Relaxed point defects in AlGeTe (P-3m1)

Each is one defect in a periodic cell, named by the atoms that it adds and removes. Nearby atoms may have rearranged, and its site needn't be the most stable one. Unless it was free, the lattice is the bulk crystal's, which may come from another functional.

One Al vacancy (Al17Ge18Te18, charge -1), relaxed in r2SCAN+rVV10:
53
Lattice="-12.1103 0 0 -6.0551 -10.4878 0 -6.0551 3.4959 11.9319" pbc="T T T"
Ge -14.021 -8.178 0.305
Ge -10.041 -1.239 0.322
Ge -12.094 -4.681 0.439
Ge -6.039 -1.176 0.443
Ge -5.795 -8.299 0.474
Ge -10.028 -8.168 0.512
Ge -8.052 -4.689 0.495
Ge -3.996 -4.668 0.495
Ge -1.994 -1.213 0.511
Al -14.348 -8.076 2.724
Al -10.243 -0.993 2.749
Al -12.191 -4.61 2.9
Al -6.145 -1.11 2.909
Al -10.18 -8.171 2.987
Al -16.319 -4.627 2.962
Al -8.119 -4.578 2.967
Al -14.235 -1.031 2.981
Te -16.851 -8.883 3.126
Te -12.391 -9.24 4.104
Te -14.231 -5.803 4.122
Te -12.165 -2.243 4.122
Te -8.266 -2.136 4.101
Te -10.188 -5.769 4.155
Te -6.189 -5.676 4.222
Te -4.131 -2.277 4.157
Te -2.219 1.194 4.273
Te -18.088 -8.215 7.746
Te -7.952 -4.687 7.74
Te -3.977 2.227 7.742
Te -12.039 -4.706 7.798
Te -10.066 -1.199 7.836
Te -5.972 -1.227 7.766
Te -14.087 -8.166 7.853
Te -16.005 -4.725 7.862
Te -14.025 -1.266 7.852
Al -9.98 -5.896 8.938
Al -18.071 -5.885 9.035
Al -8.011 -2.356 9.039
Al -14.049 1.109 9.03
Al -6.01 1.105 9.05
Al -16.089 -2.375 9.104
Al -10.054 1.142 9.107
Al -13.992 -5.851 9.203
Al -12.029 -2.43 9.188
Ge -22.03 -5.921 11.371
Ge -18.041 -5.853 11.491
Ge -20.16 -2.319 11.493
Ge -18.159 1.137 11.504
Ge -14.056 1.105 11.485
Ge -16.113 -2.349 11.564
Ge -10.069 1.157 11.561
Ge -14.009 -5.85 11.703
Ge -12.053 -2.399 11.685

One Al vacancy (Al17Ge18Te18, charge -3), relaxed in r2SCAN+rVV10:
53
Lattice="-12.1103 0 0 -6.0551 -10.4878 0 -6.0551 3.4959 11.9319" pbc="T T T"
Ge -14.147 -8.17 0.409
Ge -10.092 -8.199 0.413
Ge -8.03 -4.678 0.424
Ge -4.056 -4.676 0.422
Ge -12.088 -4.65 0.395
Ge -6.069 -1.168 0.385
Ge -10.09 -1.114 0.411
Ge -2.048 -1.139 0.41
Ge -6.086 -8.182 0.821
Al -14.238 -8.184 2.876
Al -10.055 -8.207 2.886
Al -16.258 -4.682 2.892
Al -7.998 -4.685 2.897
Al -12.12 -4.618 2.851
Al -6.092 -1.146 2.855
Al -14.174 -1.028 2.881
Al -10.113 -1 2.881
Te -16.264 -9.203 4.055
Te -18.183 -5.818 4.146
Te -14.143 -5.793 4.076
Te -10.115 -5.81 4.078
Te -16.17 -2.307 4.071
Te -12.139 -2.272 4.076
Te -8.128 -2.295 4.074
Te -14.159 1.209 4.137
Te -6.109 1.196 4.086
Te -18.137 -8.2 7.76
Te -14.102 -8.193 7.772
Te -10.063 -8.179 7.785
Te -16.121 -4.687 7.764
Te -12.087 -4.698 7.761
Te -8.054 -4.678 7.769
Te -14.089 -1.213 7.795
Te -10.061 -1.214 7.785
Te -6.015 -1.189 7.818
Al -18.147 -5.855 9.032
Al -14.112 -5.852 9.08
Al -10.074 -5.838 9.092
Al -16.106 -2.369 9.084
Al -12.079 -2.381 9.107
Al -8.048 -2.358 9.08
Al -14.105 1.136 9.061
Al -10.07 1.132 9.052
Al -6.031 1.164 9.078
Ge -18.179 -5.816 11.485
Ge -14.077 -5.791 11.523
Ge -22.281 -5.742 11.531
Ge -20.175 -2.323 11.534
Ge -16.114 -2.348 11.54
Ge -18.167 1.202 11.531
Ge -14.152 1.157 11.515
Ge -10.093 1.151 11.505
Ge -12.084 -2.435 11.552

One Al vacancy (Al17Ge18Te18, charge -2, atomic moments summing to 0.5 μB), loosely relaxed in r2SCAN+rVV10:
53
Lattice="-12.1103 0 0 -6.0551 -10.4878 0 -6.0551 3.4959 11.9319" pbc="T T T"
Ge -14.083 -8.167 0.369
Ge -12.095 -4.661 0.412
Ge -10.071 -1.182 0.378
Ge -6.06 -1.171 0.41
Ge -10.071 -8.185 0.462
Ge -8.048 -4.672 0.456
Ge -4.024 -4.668 0.456
Ge -2.027 -1.174 0.46
Ge -5.959 -8.224 0.641
Al -14.259 -8.138 2.82
Al -10.153 -1.021 2.833
Al -10.117 -8.194 2.939
Al -16.282 -4.661 2.925
Al -12.147 -4.614 2.871
Al -8.06 -4.63 2.928
Al -6.11 -1.132 2.881
Al -14.194 -1.03 2.932
Te -16.559 -9.04 3.568
Te -14.172 -5.792 4.097
Te -10.145 -5.794 4.111
Te -16.197 -2.297 4.107
Te -12.146 -2.267 4.102
Te -8.172 -2.226 4.106
Te -6.204 1.206 4.12
Te -18.245 -5.753 4.169
Te -14.246 1.201 4.209
Te -18.111 -8.206 7.746
Te -14.099 -8.185 7.8
Te -10.048 -8.205 7.779
Te -16.065 -4.707 7.8
Te -12.069 -4.701 7.78
Te -8.014 -4.694 7.775
Te -14.059 -1.24 7.82
Te -10.061 -1.205 7.805
Te -5.989 -1.208 7.788
Al -18.105 -5.873 9.032
Al -10.045 -5.858 9.045
Al -14.073 1.124 9.039
Al -14.06 -5.856 9.129
Al -16.097 -2.377 9.091
Al -12.055 -2.403 9.139
Al -8.026 -2.356 9.055
Al -10.064 1.136 9.076
Al -6.023 1.135 9.06
Ge -22.166 -5.826 11.485
Ge -18.118 -5.833 11.486
Ge -20.169 -2.32 11.509
Ge -14.112 1.138 11.494
Ge -18.168 1.175 11.514
Ge -10.085 1.157 11.531
Ge -14.066 -5.824 11.599
Ge -12.075 -2.39 11.61
Ge -16.117 -2.348 11.551

One Ge vacancy (Al18Ge17Te18, charge +2), loosely relaxed in r2SCAN+rVV10:
53
Lattice="-12.1103 0 0 -6.0551 -10.4878 0 -6.0551 3.4959 11.9319" pbc="T T T"
Ge -14.005 -8.074 0.446
Ge -10.048 -1.287 0.439
Ge -10.172 -8.073 0.519
Ge -3.98 -4.7 0.501
Ge -12.147 -4.606 0.466
Ge -8.136 -4.648 0.495
Ge -6.021 -1.184 0.497
Ge -1.961 -1.179 0.509
Al -6.393 -7.985 2.13
Al -14.181 -8.084 2.897
Al -12.194 -4.593 2.939
Al -10.144 -1.151 2.887
Al -10.27 -8.086 2.98
Al -16.171 -4.615 2.958
Al -8.196 -4.539 2.951
Al -14.179 -1.155 2.967
Al -6.098 -1.118 2.965
Te -16.472 -9.131 3.631
Te -8.093 -9.187 3.943
Te -6.161 -5.892 3.909
Te -14.185 -5.789 4.229
Te -10.19 -5.744 4.217
Te -16.211 -2.289 4.241
Te -12.145 -2.267 4.22
Te -8.142 -2.222 4.227
Te -6.2 1.203 4.25
Te -18.101 -8.219 7.702
Te -7.956 -4.69 7.699
Te -6.014 -1.209 7.742
Te -3.961 2.204 7.696
Te -14.045 -1.284 7.844
Te -10.104 -1.217 7.846
Te -14.105 -8.14 7.867
Te -12.017 -4.751 7.918
Te -16.027 -4.707 7.857
Al -9.914 -5.954 8.926
Al -18.095 -5.897 8.976
Al -8.03 -2.364 8.995
Al -14.043 1.101 8.982
Al -6.012 1.12 9.001
Al -16.14 -2.352 9.065
Al -10.075 1.139 9.052
Al -14.046 -5.838 9.223
Al -12.065 -2.434 9.19
Ge -21.688 -6.107 11.382
Ge -18.127 -5.911 11.445
Ge -20.162 -2.288 11.449
Ge -14.034 1.153 11.449
Ge -16.214 -2.278 11.523
Ge -18.159 1.179 11.458
Ge -10.101 1.171 11.518
Ge -14.183 -5.769 11.727
Ge -12.161 -2.321 11.691

One Ge vacancy (Al18Ge17Te18, charge -2), relaxed in r2SCAN+rVV10:
53
Lattice="-12.1103 0 0 -6.0551 -10.4878 0 -6.0551 3.4959 11.9319" pbc="T T T"
Ge -14.027 -8.186 0.343
Ge -10.03 -1.213 0.351
Ge -10.036 -8.193 0.534
Ge -12.084 -4.674 0.462
Ge -8.027 -4.679 0.515
Ge -4.01 -4.662 0.52
Ge -6.049 -1.173 0.461
Ge -2.021 -1.207 0.525
Al -5.802 -8.307 0.647
Al -14.325 -8.093 2.764
Al -10.225 -1.003 2.78
Al -12.182 -4.611 2.921
Al -6.145 -1.113 2.929
Al -10.178 -8.178 3.005
Al -16.307 -4.618 2.983
Al -8.107 -4.582 2.983
Al -14.237 -1.044 2.99
Te -16.799 -8.913 3.244
Te -14.22 -5.803 4.144
Te -12.164 -2.247 4.145
Te -8.253 -2.149 4.139
Te -12.371 -9.253 4.15
Te -10.181 -5.773 4.178
Te -6.174 -5.682 4.245
Te -16.244 -2.27 4.193
Te -14.315 1.188 4.28
Te -18.092 -8.207 7.779
Te -7.968 -4.684 7.78
Te -18.081 -1.219 7.827
Te -3.978 2.238 7.784
Te -14.097 -8.158 7.894
Te -15.995 -4.727 7.909
Te -12.045 -4.706 7.875
Te -14.012 -1.274 7.909
Te -10.072 -1.204 7.883
Al -9.975 -5.898 9.027
Al -18.078 -5.874 9.068
Al -8.017 -2.355 9.09
Al -14.053 1.111 9.07
Al -10.06 1.14 9.14
Al -6.015 1.123 9.097
Al -16.083 -2.377 9.156
Al -14 -5.856 9.297
Al -12.026 -2.428 9.288
Ge -22.069 -5.88 11.44
Ge -18.057 -5.842 11.521
Ge -20.16 -2.319 11.544
Ge -14.075 1.105 11.521
Ge -16.096 -2.358 11.616
Ge -10.078 1.147 11.59
Ge -18.158 1.156 11.551
Ge -13.993 -5.835 11.778
Ge -12.049 -2.442 11.767

One Ge vacancy (Al18Ge17Te18, charge -4), loosely relaxed in r2SCAN+rVV10:
53
Lattice="-12.1103 0 0 -6.0551 -10.4878 0 -6.0551 3.4959 11.9319" pbc="T T T"
Ge -10.192 -8.189 0.311
Ge -2.106 -1.247 0.324
Ge -12.133 -4.68 0.445
Ge -4.09 -4.707 0.527
Ge -8.099 -4.648 0.499
Ge -10.085 -1.2 0.544
Ge -6.078 -1.166 0.503
Al -6.316 -8.33 0.614
Ge -14.168 -8.213 0.576
Al -9.979 -8.101 2.733
Al -14.052 -1.023 2.75
Al -12.083 -4.592 2.905
Al -14.071 -8.136 3.029
Al -16.154 -4.569 2.999
Al -7.966 -4.584 2.961
Al -6.012 -1.11 2.96
Al -10.046 -1.006 2.994
Te -7.53 -8.951 3.246
Te -10.052 -5.8 4.109
Te -12.116 -2.229 4.145
Te -16.068 -9.215 4.218
Te -11.917 -9.247 4.186
Te -14.075 -5.736 4.213
Te -8.054 -2.227 4.22
Te -16.008 -2.134 4.182
Te -18.117 -5.611 4.285
Te -18.115 -8.255 7.573
Te -10.182 -8.215 7.709
Te -8.165 -4.605 7.701
Te -8.107 2.224 7.825
Te -16.299 -4.715 7.911
Te -10.166 -1.294 7.948
Te -6.091 -1.205 7.884
Te -12.075 -4.78 7.993
Te -14.099 -1.07 8.059
Al -14.213 -5.838 8.988
Al -10.178 1.108 9.045
Al -18.738 -6.194 9.137
Al -16.111 -2.377 9.067
Al -8.094 -2.413 9.148
Al -6.046 1.148 9.087
Al -14.116 1.72 9.2
Al -12.206 -2.5 9.263
Al -21.522 -6.281 9.421
Ge -14.265 -5.914 11.415
Ge -18.271 -5.847 11.508
Ge -16.154 -2.323 11.527
Ge -10.185 1.082 11.512
Ge -18.157 1.16 11.543
Ge -20.223 -2.387 11.616
Ge -14.135 1.165 11.579
Ge -22.308 -5.826 11.735
Ge -12.166 -2.464 11.766

One Te vacancy (Al18Ge18Te17, charge -2), loosely relaxed in r2SCAN+rVV10:
53
Lattice="-12.1103 0 0 -6.0551 -10.4878 0 -6.0551 3.4959 11.9319" pbc="T T T"
Ge -8.034 -4.578 0.333
Ge -10.001 -1.176 0.329
Ge -14.123 -8.159 0.43
Ge -6.057 -8.155 0.389
Ge -10.093 -8.119 0.416
Ge -12.09 -4.648 0.389
Ge -4.041 -4.648 0.422
Ge -1.988 -1.178 0.408
Ge -5.981 -1.122 0.552
Al -18.187 -8.13 2.838
Al -12.12 -4.622 2.845
Al -8.066 -4.597 2.806
Al -10.067 -1.138 2.795
Al -14.145 -8.127 2.88
Al -10.111 -8.113 2.874
Al -16.172 -4.628 2.88
Al -14.135 -1.137 2.868
Al -6.022 -1.105 2.978
Te -18.202 -5.805 4.141
Te -14.142 -5.781 4.143
Te -10.086 -5.758 4.114
Te -12.09 -2.283 4.109
Te -14.14 1.208 4.148
Te -10.125 1.186 4.121
Te -12.127 -9.233 4.218
Te -16.119 -2.312 4.216
Te -8.088 -2.289 4.153
Te -12.214 -4.78 7.791
Te -8.112 -4.672 7.807
Te -10.078 -1.287 7.78
Te -6.04 -1.205 7.806
Te -14.071 -1.104 7.837
Te -16.329 -4.856 7.905
Te -8.293 2.2 7.894
Te -15.997 2.264 7.865
Al -10.127 -5.879 9.007
Al -16.097 -2.388 9.006
Al -12.136 -2.405 8.997
Al -6.045 1.174 9.002
Al -13.238 1.62 9.021
Al -18.493 -6.278 9.089
Al -14.237 -5.931 9.065
Al -8.064 -2.365 9.07
Al -10.613 1.032 9.064
Ge -13.958 1.259 11.404
Ge -22.191 -5.808 11.48
Ge -18.15 -5.817 11.517
Ge -14.138 -5.824 11.524
Ge -20.177 -2.321 11.53
Ge -16.109 -2.295 11.478
Ge -12.091 -2.324 11.471
Ge -18.12 1.184 11.475
Ge -10.081 1.186 11.505

One Te vacancy (Al18Ge18Te17, charge -1, atomic moments summing to 0.4 μB), loosely relaxed in r2SCAN+rVV10:
53
Lattice="-12.1103 0 0 -6.0551 -10.4878 0 -6.0551 3.4959 11.9319" pbc="T T T"
Ge -14.132 -8.164 0.407
Ge -6.063 -8.164 0.398
Ge -10.101 -8.146 0.397
Ge -12.098 -4.656 0.386
Ge -4.045 -4.664 0.409
Ge -8.046 -4.615 0.359
Ge -10.038 -1.173 0.351
Ge -2.013 -1.177 0.387
Ge -6.029 -1.147 0.58
Al -18.188 -8.137 2.846
Al -12.123 -4.628 2.842
Al -8.071 -4.611 2.831
Al -10.077 -1.143 2.816
Al -14.15 -8.136 2.865
Al -10.119 -8.13 2.862
Al -16.175 -4.64 2.873
Al -14.155 -1.148 2.853
Al -6.045 -1.117 3.011
Te -18.198 -5.814 4.144
Te -14.143 -5.793 4.125
Te -10.098 -5.779 4.105
Te -12.111 -2.285 4.098
Te -14.147 1.194 4.129
Te -10.125 1.185 4.119
Te -12.137 -9.234 4.211
Te -16.127 -2.329 4.207
Te -8.107 -2.304 4.175
Te -12.172 -4.746 7.758
Te -8.062 -4.702 7.812
Te -10.086 -1.209 7.804
Te -6.025 -1.194 7.782
Te -14.029 -1.058 7.845
Te -15.961 2.292 7.849
Te -16.274 -4.823 7.866
Te -8.245 2.238 7.873
Al -10.112 -5.849 9.014
Al -12.108 -2.397 9.014
Al -16.092 -2.35 9.016
Al -6.015 1.164 9.012
Al -13.412 1.547 9.035
Al -18.358 -6.236 9.078
Al -14.187 -5.893 9.05
Al -8.053 -2.355 9.054
Al -10.515 1.142 9.073
Ge -18.163 -5.858 11.531
Ge -22.206 -5.813 11.481
Ge -14.135 -5.824 11.508
Ge -20.178 -2.324 11.512
Ge -16.123 -2.311 11.483
Ge -12.1 -2.341 11.481
Ge -18.14 1.175 11.477
Ge -14.012 1.228 11.454
Ge -10.127 1.187 11.537

One interstitial Al atom (Al19Ge18Te18, charge +1), relaxed in r2SCAN+rVV10:
55
Lattice="-12.1103 0 0 -6.0551 -10.4878 0 -6.0551 3.4959 11.9319" pbc="T T T"
Ge -6.072 -8.02 0.438
Ge -10 -1.24 0.448
Ge -2.118 -1.227 0.447
Ge -14.113 -8.148 0.487
Ge -10.126 -8.14 0.494
Ge -12.11 -4.706 0.488
Ge -8.081 -4.657 0.481
Ge -4.012 -4.663 0.481
Ge -6.051 -1.145 0.484
Al -12.123 0.028 1.294
Al -14.138 -8.13 2.947
Al -12.134 -4.674 2.948
Al -16.167 -4.635 2.94
Al -8.088 -4.63 2.941
Al -6.076 -1.146 2.944
Al -18.202 -8.176 2.953
Al -10.133 -8.13 2.955
Al -14.104 -1.123 2.954
Al -10.158 -1.144 2.957
Te -18.186 -5.803 4.185
Te -14.164 -5.804 4.217
Te -10.104 -5.796 4.214
Te -12.141 -2.36 4.231
Te -16.167 -2.301 4.19
Te -8.099 -2.295 4.2
Te -14.192 1.206 4.24
Te -10.092 1.203 4.213
Te -6.087 1.187 4.22
Te -18.139 -8.165 7.762
Te -14.098 -8.188 7.84
Te -10.067 -8.188 7.837
Te -16.12 -4.687 7.825
Te -12.083 -4.698 7.844
Te -8.05 -4.693 7.826
Te -14.105 -1.199 7.775
Te -10.051 -1.203 7.758
Te -6.026 -1.196 7.827
Al -12.078 -2.323 9.036
Al -14.072 1.131 9.037
Al -10.102 1.123 9.032
Al -18.141 -5.853 9.082
Al -14.111 -5.852 9.085
Al -10.067 -5.856 9.092
Al -8.057 -2.35 9.078
Al -16.114 -2.349 9.083
Al -6.03 1.136 9.088
Ge -18.167 -5.819 11.542
Ge -14.173 -5.8 11.547
Ge -20.182 -2.333 11.536
Ge -16.132 -2.323 11.542
Ge -12.09 -2.196 11.495
Ge -14.023 1.134 11.497
Ge -10.196 1.111 11.49
Ge -22.177 -5.808 11.557
Ge -18.166 1.117 11.553

One interstitial Al atom (Al19Ge18Te18, charge +3), loosely relaxed in r2SCAN+rVV10:
55
Lattice="-12.1103 0 0 -6.0551 -10.4878 0 -6.0551 3.4959 11.9319" pbc="T T T"
Ge -14.14 -8.164 0.151
Ge -10.122 -8.161 0.424
Ge -6.03 -8.161 0.433
Ge -12.128 -4.702 0.442
Ge -8.081 -4.674 0.422
Ge -4.035 -4.694 0.445
Ge -10.069 -1.163 0.438
Ge -6.077 -1.173 0.428
Ge -2.011 -1.178 0.381
Al -14.17 -8.141 2.545
Al -14.147 -1.15 2.84
Al -10.027 -8.054 2.887
Al -18.262 -8.047 2.895
Al -16.285 -4.621 2.904
Al -12.027 -4.635 2.902
Al -8.106 -4.644 2.892
Al -10.07 -1.262 2.9
Al -6.106 -1.285 2.891
Te -12.204 -9.27 4.016
Te -16.108 -9.262 4.069
Te -14.161 -5.899 4.075
Te -18.229 -5.781 4.238
Te -10.094 -5.796 4.24
Te -16.149 -2.301 4.183
Te -12.15 -2.302 4.166
Te -8.094 -2.345 4.247
Te -14.149 1.172 4.168
Al -14.131 -8.162 5.552
Te -18.138 -8.199 7.731
Te -10.059 -8.208 7.719
Te -12.096 -4.668 7.732
Te -10.077 -1.18 7.721
Te -6.011 -1.185 7.725
Te -16.121 -4.681 7.75
Te -8.047 -4.694 7.815
Te -14.097 -1.199 7.806
Te -8.036 2.318 8.166
Al -18.119 -5.877 9.02
Al -10.104 -5.876 8.996
Al -16.133 -2.349 9.046
Al -12.068 -2.349 9.047
Al -8.052 -2.313 8.996
Al -14.104 1.148 9.035
Al -14.106 -5.622 9.13
Al -10.242 1.045 9.123
Al -5.838 1.032 9.129
Ge -22.244 -5.863 11.451
Ge -18.129 -5.867 11.475
Ge -20.192 -2.281 11.453
Ge -16.158 -2.331 11.524
Ge -12.107 -2.333 11.53
Ge -14.129 1.158 11.514
Ge -14.127 -5.803 11.581
Ge -18.128 1.137 11.579
Ge -10.107 1.145 11.572

One interstitial Al atom (Al19Ge18Te18, charge -1), loosely relaxed in r2SCAN+rVV10:
55
Lattice="-12.1103 0 0 -6.0551 -10.4878 0 -6.0551 3.4959 11.9319" pbc="T T T"
Ge -10.111 -8.154 0.413
Ge -14.1 -8.148 0.395
Ge -6.06 -8.042 0.412
Ge -12.111 -4.691 0.402
Ge -8.067 -4.662 0.4
Ge -4.009 -4.672 0.414
Ge -9.991 -1.24 0.423
Ge -2.111 -1.223 0.405
Ge -6.052 -1.149 0.41
Al -12.109 0.006 1.208
Al -14.138 -8.132 2.849
Al -18.194 -8.207 2.909
Al -10.118 -8.127 2.863
Al -12.127 -4.65 2.855
Al -16.174 -4.63 2.873
Al -8.062 -4.619 2.862
Al -6.074 -1.158 2.872
Al -14.064 -1.098 2.902
Al -10.181 -1.118 2.921
Te -18.181 -5.806 4.132
Te -14.153 -5.802 4.127
Te -10.093 -5.785 4.113
Te -16.156 -2.295 4.126
Te -8.095 -2.297 4.147
Te -6.078 1.189 4.127
Te -12.137 -2.359 4.209
Te -14.195 1.216 4.203
Te -10.077 1.217 4.189
Te -9.976 -8.219 7.545
Te -14.203 -8.235 7.598
Te -12.074 -4.59 7.563
Te -18.14 -8.161 7.746
Te -10.05 -1.207 7.737
Te -14.116 -1.199 7.752
Te -15.985 -4.76 7.926
Te -8.157 -4.75 7.944
Te -6.028 -1.025 7.949
Al -14.115 1.158 8.949
Al -18.139 -5.791 8.999
Al -16.165 -2.371 9.006
Al -12.08 -2.355 8.957
Al -8 -2.376 8.994
Al -10.093 1.125 8.965
Al -10.743 -6.233 9.144
Al -13.646 -6.111 9.072
Al -6.034 1.769 9.096
Ge -12.078 -2.235 11.427
Ge -14.037 1.14 11.419
Ge -10.181 1.111 11.429
Ge -22.178 -5.827 11.475
Ge -18.152 -5.824 11.463
Ge -14.143 -5.81 11.472
Ge -20.175 -2.329 11.457
Ge -16.128 -2.329 11.472
Ge -18.15 1.142 11.472

One interstitial Al atom (Al19Ge18Te18, charge -3), relaxed in r2SCAN+rVV10:
55
Lattice="-12.1103 0 0 -6.0551 -10.4878 0 -6.0551 3.4959 11.9319" pbc="T T T"
Ge -10.112 -8.17 0.417
Ge -14.112 -8.145 0.384
Ge -6.127 -7.94 0.423
Ge -12.12 -4.664 0.405
Ge -8.041 -4.664 0.373
Ge -4.015 -4.659 0.387
Ge -9.941 -1.314 0.415
Ge -6.046 -1.158 0.388
Ge -2.112 -1.243 0.454
Al -12.065 0.043 1.247
Al -14.125 -8.137 2.838
Al -16.156 -4.642 2.844
Al -8.036 -4.638 2.83
Al -6.063 -1.156 2.849
Al -18.203 -8.253 2.886
Al -10.107 -8.155 2.866
Al -12.128 -4.637 2.862
Al -14.031 -1.106 2.934
Al -10.225 -1.141 2.898
Te -18.15 -5.82 4.115
Te -14.146 -5.813 4.121
Te -10.079 -5.794 4.091
Te -16.17 -2.316 4.114
Te -8.083 -2.302 4.112
Te -6.078 1.179 4.125
Te -14.206 1.213 4.243
Te -10.031 1.21 4.178
Te -12.136 -2.387 4.275
Te -10.014 -8.195 7.601
Te -12.089 -4.599 7.596
Te -14.18 -1.202 7.64
Te -10.019 -1.188 7.649
Te -14.242 -8.235 7.679
Te -18.146 -8.118 7.671
Te -15.98 -4.751 7.981
Te -8.154 -4.732 7.965
Te -6.034 -1.022 7.974
Al -12.094 -2.262 8.866
Al -14.058 1.123 8.889
Al -18.145 -5.787 9.008
Al -16.157 -2.355 9.029
Al -8.019 -2.358 8.999
Al -10.202 1.084 8.971
Al -6.061 1.748 9.134
Al -10.793 -6.236 9.217
Al -13.609 -6.146 9.156
Ge -12.058 -2.146 11.305
Ge -13.945 1.095 11.329
Ge -10.187 1.112 11.423
Ge -22.225 -5.832 11.539
Ge -18.154 -5.828 11.47
Ge -14.126 -5.834 11.542
Ge -20.175 -2.309 11.462
Ge -16.124 -2.323 11.5
Ge -18.152 1.178 11.517

One interstitial Al atom (Al19Ge18Te18, charge +2, atomic moments summing to 0.5 μB), relaxed in r2SCAN+rVV10:
55
Lattice="-12.1103 0 0 -6.0551 -10.4878 0 -6.0551 3.4959 11.9319" pbc="T T T"
Ge -14.14 -8.166 0.211
Ge -10.122 -8.151 0.431
Ge -6.041 -8.143 0.431
Ge -12.105 -4.702 0.422
Ge -8.075 -4.673 0.404
Ge -4.048 -4.692 0.435
Ge -10.057 -1.174 0.42
Ge -6.083 -1.174 0.431
Ge -2.007 -1.174 0.38
Al -14.172 -8.14 2.617
Al -14.151 -1.149 2.838
Al -18.252 -8.068 2.88
Al -10.067 -8.067 2.885
Al -16.263 -4.626 2.883
Al -12.045 -4.625 2.867
Al -8.1 -4.647 2.876
Al -10.088 -1.249 2.865
Al -6.115 -1.244 2.885
Te -14.153 -5.836 4.044
Te -10.102 1.184 4.04
Te -12.191 -9.281 4.053
Te -12.147 -2.305 4.142
Te -14.162 1.179 4.145
Te -18.221 -5.787 4.213
Te -10.1 -5.784 4.209
Te -16.165 -2.3 4.156
Te -8.108 -2.342 4.213
Al -14.196 -8.128 5.655
Te -18.114 -8.196 7.73
Te -10.057 -8.208 7.727
Te -16.11 -4.702 7.746
Te -12.092 -4.686 7.734
Te -10.06 -1.179 7.727
Te -6.016 -1.19 7.738
Te -8.047 -4.696 7.815
Te -14.095 -1.203 7.755
Te -8.013 2.301 8.326
Al -18.118 -5.873 9.029
Al -10.099 -5.875 9.015
Al -16.117 -2.359 9.021
Al -12.075 -2.349 9.021
Al -8.05 -2.324 9.018
Al -14.089 1.136 9.01
Al -10.231 1.043 9.146
Al -14.102 -5.633 9.151
Al -5.821 1.021 9.153
Ge -22.243 -5.854 11.47
Ge -18.135 -5.86 11.485
Ge -20.19 -2.29 11.472
Ge -16.142 -2.338 11.492
Ge -12.108 -2.331 11.494
Ge -14.12 1.154 11.482
Ge -14.13 -5.791 11.589
Ge -18.118 1.134 11.58
Ge -10.112 1.148 11.582

One interstitial Al atom (Al19Ge18Te18, charge -2, atomic moments summing to 0.4 μB), relaxed in r2SCAN+rVV10:
55
Lattice="-12.1103 0 0 -6.0551 -10.4878 0 -6.0551 3.4959 11.9319" pbc="T T T"
Ge -10.114 -8.158 0.41
Ge -14.109 -8.145 0.386
Ge -6.099 -7.987 0.419
Ge -12.116 -4.676 0.401
Ge -8.055 -4.659 0.388
Ge -4.012 -4.661 0.399
Ge -9.97 -1.282 0.42
Ge -6.049 -1.151 0.398
Ge -2.109 -1.229 0.432
Al -12.078 0.035 1.225
Al -14.134 -8.137 2.841
Al -8.049 -4.629 2.848
Al -18.205 -8.23 2.898
Al -10.112 -8.142 2.861
Al -16.163 -4.635 2.857
Al -12.127 -4.646 2.855
Al -6.067 -1.159 2.859
Al -14.047 -1.101 2.916
Al -10.204 -1.136 2.908
Te -18.161 -5.813 4.122
Te -14.15 -5.808 4.12
Te -10.087 -5.792 4.1
Te -16.162 -2.306 4.12
Te -8.088 -2.298 4.13
Te -6.077 1.183 4.122
Te -12.139 -2.377 4.238
Te -14.205 1.213 4.223
Te -10.059 1.211 4.175
Te -14.221 -8.237 7.637
Te -9.993 -8.206 7.584
Te -12.08 -4.595 7.589
Te -18.141 -8.136 7.71
Te -14.147 -1.201 7.696
Te -10.032 -1.192 7.696
Te -15.977 -4.757 7.956
Te -8.152 -4.734 7.955
Te -6.028 -1.022 7.959
Al -12.084 -2.306 8.913
Al -14.08 1.139 8.922
Al -18.141 -5.781 9
Al -16.16 -2.366 9.017
Al -8.008 -2.365 8.996
Al -10.142 1.112 8.971
Al -13.612 -6.144 9.125
Al -6.049 1.727 9.107
Al -10.785 -6.247 9.193
Ge -12.069 -2.185 11.366
Ge -13.993 1.122 11.376
Ge -10.181 1.117 11.429
Ge -22.206 -5.831 11.511
Ge -18.155 -5.823 11.463
Ge -14.138 -5.822 11.51
Ge -20.177 -2.317 11.459
Ge -16.126 -2.321 11.484
Ge -18.156 1.162 11.495

One interstitial Ge atom (Al18Ge19Te18, charge +2), loosely relaxed in r2SCAN+rVV10:
55
Lattice="-12.1103 0 0 -6.0551 -10.4878 0 -6.0551 3.4959 11.9319" pbc="T T T"
Ge -10.19 -8.236 0.398
Ge -5.946 -8.242 0.391
Ge -8.067 -4.508 0.371
Ge -14.115 -8.121 0.465
Ge -3.997 -4.653 0.474
Ge -12.15 -4.633 0.479
Ge -10.102 -1.164 0.462
Ge -6.007 -1.173 0.467
Ge -2.011 -1.238 0.475
Ge -8.081 -6.954 1.194
Al -18.181 -8.155 2.917
Al -10.121 -8.154 2.922
Al -14.143 -8.126 2.925
Al -16.144 -4.634 2.932
Al -12.152 -4.629 2.939
Al -8.094 -4.622 2.91
Al -14.147 -1.191 2.933
Al -10.115 -1.143 2.92
Al -6.059 -1.147 2.924
Te -18.182 -5.799 4.15
Te -14.152 -5.804 4.21
Te -10.121 -5.799 4.157
Te -16.176 -2.311 4.21
Te -12.119 -2.304 4.206
Te -8.092 -2.295 4.164
Te -14.154 1.16 4.157
Te -10.105 1.191 4.173
Te -6.083 1.185 4.18
Te -18.112 -8.2 7.726
Te -10.06 -8.196 7.74
Te -8.028 -4.671 7.73
Te -14.09 -8.201 7.793
Te -16.105 -4.697 7.799
Te -12.073 -4.704 7.798
Te -14.093 -1.202 7.805
Te -10.057 -1.199 7.797
Te -6.017 -1.197 7.792
Al -18.156 -5.872 8.984
Al -14.094 -5.865 9.036
Al -10.022 -5.864 8.988
Al -16.114 -2.364 9.035
Al -12.079 -2.369 9.03
Al -8.038 -2.36 9.045
Al -10.067 1.141 9.045
Al -6.011 1.141 9.045
Al -14.087 1.17 8.99
Ge -18.285 -5.896 11.449
Ge -22.064 -5.871 11.456
Ge -14.122 -5.915 11.51
Ge -20.173 -2.319 11.504
Ge -16.206 -2.292 11.505
Ge -12.049 -2.305 11.503
Ge -18.143 1.171 11.503
Ge -10.08 1.152 11.504
Ge -14.1 1.34 11.456
